Relaxed structures: Fd-3m ZnAl2S4(100) on R-3m B(01-12)

1 cell of ZnAl2S4(100) on 2 of B(01-12), with [011] along [20-2-1]; the film is strained by +0.9% and −1.9% in the plane and +0.7% along its normal. The learned potential PET-MAD placed the film on the substrate, for up to three pairs of terminations. DFT then relaxed up to 6 Å on each side of the interface, with the rest of the substrate held and the rest of the film rigid, and the same atoms of each slab alone.

The interface (16 Al, 120 B, 32 S and 8 Zn atoms), relaxed in r2SCAN+rVV10:
176
Lattice="4.896 5.0373 0 -4.896 5.0373 0 0 0 51.2" pbc="T T F"
B -2.446 7.467 6.606
B 2.45 7.467 6.606
B -3.257 3.79 6.957
B -1.638 3.792 6.953
B 1.639 3.79 6.957
B 3.258 3.792 6.953
B -0.882 2.328 7.498
B 0.881 2.325 7.502
B -0.882 7.366 7.498
B 0.881 7.363 7.502
B -2.448 6.414 7.945
B 2.448 6.414 7.945
B -2.447 4.796 8.058
B 2.449 4.796 8.058
B -0.985 3.833 8.546
B 0.984 3.832 8.548
B -0.985 8.871 8.546
B 0.984 8.869 8.548
B -1.583 2.269 9.173
B 1.583 2.267 9.174
B -1.583 7.306 9.173
B 1.583 7.304 9.174
B -2.449 3.777 9.556
B 2.447 3.778 9.556
B -0.001 4.814 9.936
B -0.001 9.851 9.936
B -0.872 1.284 10.322
B 0.874 1.282 10.324
B -0.872 6.321 10.322
B 0.874 6.319 10.324
B -3.453 4.736 10.97
B -1.443 4.736 10.97
B 1.443 4.736 10.97
B 3.453 4.736 10.97
B 0 3.766 11.418
B 0 8.804 11.418
B 0 2.107 11.559
B 0 7.144 11.559
B -3.453 6.175 12.007
B -1.443 6.175 12.007
B 1.443 6.175 12.007
B 3.453 6.175 12.007
B -4.025 4.613 12.667
B -0.871 4.613 12.667
B 0.871 4.613 12.667
B 4.025 4.613 12.667
B 0 1.101 13.039
B 0 6.139 13.039
B -2.448 7.152 13.448
B 2.448 7.152 13.448
B -3.319 3.64 13.819
B -1.577 3.64 13.819
B 1.577 3.64 13.819
B 3.319 3.64 13.819
B -1.005 2.078 14.479
B 1.005 2.078 14.479
B -1.005 7.115 14.479
B 1.005 7.115 14.479
B -2.448 6.146 14.928
B 2.448 6.146 14.928
B -2.448 4.487 15.068
B 2.448 4.487 15.068
B -1.005 3.517 15.517
B 1.005 3.517 15.517
B -1.005 8.554 15.517
B 1.005 8.554 15.517
B -1.577 1.955 16.177
B 1.577 1.955 16.177
B -1.577 6.992 16.177
B 1.577 6.992 16.177
B -2.448 3.481 16.548
B 2.448 3.481 16.548
B 0 4.494 16.957
B 0 9.531 16.957
B -0.871 0.982 17.329
B 0.871 0.982 17.329
B -0.871 6.019 17.329
B 0.871 6.019 17.329
B -3.453 4.457 17.989
B -1.443 4.457 17.989
B 1.443 4.457 17.989
B 3.453 4.457 17.989
B 0 3.488 18.438
B 0 8.525 18.438
B 0 1.828 18.578
B 0 6.866 18.578
B -3.455 5.893 19.025
B -1.443 5.892 19.024
B 1.443 5.896 19.03
B 3.452 5.896 19.028
B -4.024 4.33 19.686
B -0.873 4.331 19.686
B 0.869 4.335 19.686
B 4.025 4.333 19.678
B -0.003 0.818 20.056
B -0.001 5.856 20.057
B -2.46 6.868 20.452
B 2.456 6.87 20.47
B -1.585 3.372 20.846
B 1.583 3.371 20.84
B -1.594 8.403 20.818
B 1.591 8.406 20.841
B -1.018 6.837 21.439
B -1.019 1.808 21.48
B 1.003 1.799 21.459
B 1.032 6.843 21.469
B -2.475 5.854 21.956
B 2.455 5.865 21.994
B -2.45 4.202 22.133
B 2.461 4.205 22.11
B -0.92 3.284 22.519
B 0.896 3.272 22.501
B -0.896 8.312 22.471
B 0.92 8.317 22.505
B -1.535 6.739 23.102
B 1.472 1.722 23.164
B -1.499 1.756 23.198
B 1.523 6.81 23.174
B -2.431 3.237 23.649
B 2.43 3.222 23.585
S 0.006 0.912 24.161
S 0.034 6.003 24.182
Al -1.216 7.612 25.242
Zn 1.61 4.351 25.3
Al -2.347 3.453 25.814
Al 0.043 1.102 26.548
S -2.409 6.053 26.477
S -0.071 3.456 26.624
S 2.552 6.12 26.577
S 0.179 8.698 26.613
Zn -1.187 7.291 28.101
S -0.007 1.121 28.975
S -2.352 3.441 28.983
Al -0.038 3.517 29.126
Al 2.515 6.135 29.105
S 2.378 3.687 29.209
S 0.147 5.915 29.241
Zn -3.613 4.78 30.381
S 0.128 3.623 31.536
S 2.439 5.94 31.537
Al 2.507 3.522 31.639
Al 0.059 6.041 31.637
S -2.319 6.139 31.739
S -0.01 8.459 31.74
Zn -1.165 2.262 32.896
S 2.572 3.415 34.048
S -0.004 6.147 34.049
Al -2.388 6.042 34.151
Al 0.062 8.56 34.15
S 0.123 0.895 34.251
S -2.451 3.631 34.252
Zn 1.283 4.78 35.406
S -2.457 5.94 36.562
S 0.128 8.661 36.561
Al 0.059 1.003 36.661
Al -2.389 3.522 36.663
S -0.01 3.422 36.765
S 2.577 6.139 36.764
Zn -1.165 7.3 37.92
S 0.025 1.066 39.087
S -2.283 3.39 39.073
S 0.144 5.851 39.118
Al 0.095 3.435 39.184
Al 2.538 5.971 39.183
S 2.443 3.578 39.347
Zn -3.382 4.931 40.434
Al -0.021 5.995 41.374
S 0.083 8.415 41.549
S 2.364 5.934 41.572
S 0.109 3.605 41.699
Al 2.579 3.502 41.965
S -2.223 6.149 41.987
Zn -1.718 2.7 42.82
Al 0.176 8.586 43.802
S 2.986 3.834 44.228
S -2.805 3.171 44.689

The strained slab of Fd-3m ZnAl2S4(100) alone (16 Al, 32 S and 8 Zn atoms), relaxed in r2SCAN+rVV10:
56
Lattice="4.896 5.0373 0 -4.896 5.0373 0 0 0 34.56" pbc="T T F"
S -0.356 5.706 6.722
S 0.523 1.222 7.177
Al -2.286 6.011 7.596
Zn 0.712 5.187 8.59
Al 0.12 0.93 9.443
S 0.221 8.614 9.448
S 2.554 6.078 9.717
S -0.081 3.366 9.837
S -2.372 5.843 9.851
Al -2.467 3.424 10.037
Zn -0.941 7.393 10.997
S -0.004 1.015 12.078
Al 0.085 3.41 12.239
Al 2.546 5.912 12.244
S -2.306 3.294 12.296
S 2.468 3.539 12.332
S 0.167 5.861 12.349
Zn -3.614 4.733 13.51
S 0.127 3.576 14.665
S 2.438 5.893 14.666
Al 2.506 3.475 14.768
Al 0.058 5.994 14.766
S -2.319 6.092 14.869
S -0.011 8.412 14.869
Zn -1.166 2.215 16.025
S 2.571 3.368 17.178
S -0.005 6.1 17.178
Al -2.389 5.995 17.28
Al 0.061 8.513 17.279
S 0.122 0.848 17.381
S -2.452 3.584 17.381
Zn 1.282 4.733 18.535
S -2.458 5.893 19.691
S 0.127 8.614 19.69
Al 0.058 0.956 19.791
Al -2.39 3.474 19.793
S -0.011 3.375 19.894
S 2.576 6.092 19.893
Zn -1.166 7.253 21.05
S 0.024 1.019 22.216
S -2.284 3.343 22.203
S 0.143 5.804 22.247
Al 0.094 3.388 22.313
Al 2.537 5.924 22.312
S 2.442 3.531 22.477
Zn -3.383 4.884 23.563
Al -0.022 5.948 24.504
S 2.363 5.887 24.701
S 0.082 8.368 24.679
S 0.108 3.558 24.828
Al 2.578 3.455 25.094
S -2.224 6.102 25.116
Zn -1.719 2.653 25.949
Al 0.175 8.539 26.932
S 2.985 3.788 27.357
S -2.806 3.125 27.818
